Relaxed point defects in HfNa2O3 (C2/m)

Each is one defect in a periodic cell, named by the atoms that it adds and removes. Nearby atoms may have rearranged, and its site needn't be the most stable one. Unless it was free, the lattice is the bulk crystal's, which may come from another functional.

One O vacancy (Hf16Na32O47), relaxed in r2SCAN:
95
Lattice="11.1719 0 -0.048 20.4622 9.6531 5.3541 20.4622 -9.6531 5.3541" pbc="T T T"
Na 2.801 0 -0.01
Na 8.395 0 -0.026
O 9.419 -1.811 1.089
O 15.017 -1.801 1.083
O 6.313 0 1.129
O 9.419 1.811 1.089
O 15.017 1.801 1.083
Na 18.615 -1.526 2.637
Na 18.615 1.526 2.637
Na 13.024 -4.829 2.673
Na 10.235 -3.29 2.673
Na 15.822 -3.301 2.658
Na 13.046 -1.552 2.687
Na 10.257 0 2.663
Na 15.81 0 2.652
Na 13.046 1.552 2.687
Na 10.235 3.29 2.673
Na 15.822 3.301 2.658
Na 13.024 4.829 2.673
O 19.402 -6.606 4.182
O 25.007 -6.617 4.187
O 16.937 -4.817 4.208
O 22.533 -4.828 4.192
O 19.421 -3.034 4.212
O 25.01 -3.042 4.201
O 16.627 -1.786 4.228
O 22.214 -1.8 4.215
O 19.747 0 4.196
O 25.332 0 4.193
O 16.627 1.786 4.228
O 22.214 1.8 4.215
O 19.421 3.034 4.212
O 25.01 3.042 4.201
O 16.937 4.817 4.208
O 22.533 4.828 4.192
O 19.402 6.606 4.182
O 25.007 6.617 4.187
Hf 20.454 -7.997 5.321
Hf 26.051 -8.037 5.329
Hf 23.262 -6.444 5.346
Hf 28.831 -6.437 5.311
Na 20.46 -4.819 5.346
Na 26.045 -4.824 5.334
Hf 28.84 -3.205 5.316
Hf 26.048 -1.617 5.339
Hf 31.634 -1.616 5.307
Na 23.255 0 5.331
Na 28.842 0 5.315
Hf 26.048 1.617 5.339
Hf 31.634 1.616 5.307
Hf 28.84 3.205 5.316
Na 20.46 4.819 5.346
Na 26.045 4.824 5.334
Hf 23.262 6.444 5.346
Hf 28.831 6.437 5.311
Hf 20.454 7.997 5.321
Hf 26.051 8.037 5.329
Hf 23.252 -3.21 5.351
Hf 23.252 3.21 5.351
O 32.668 -6.628 6.44
O 35.464 -1.79 6.441
O 35.464 1.79 6.441
O 32.668 6.628 6.44
O 27.087 -6.612 6.467
O 29.567 -4.824 6.464
O 35.147 -4.832 6.456
O 27.088 -3.039 6.473
O 32.668 -3.042 6.455
O 29.879 -1.787 6.459
O 26.775 0 6.497
O 32.359 0 6.461
O 29.879 1.787 6.459
O 27.088 3.039 6.473
O 32.668 3.042 6.455
O 29.567 4.824 6.464
O 35.147 4.832 6.456
O 27.087 6.612 6.467
Na 39.069 -4.83 7.988
Na 30.702 -3.31 8.017
Na 36.277 -3.304 8.009
Na 33.489 -1.524 8.017
Na 39.065 -1.523 7.987
Na 36.276 0 8.01
Na 41.871 0 7.987
Na 33.489 1.524 8.017
Na 39.065 1.523 7.987
Na 30.702 3.31 8.017
Na 36.277 3.304 8.009
Na 39.069 4.83 7.988
O 45.784 0 9.532
O 37.09 -1.789 9.576
O 42.673 -1.792 9.555
O 40.222 0 9.572
O 37.09 1.789 9.576
O 42.673 1.792 9.555
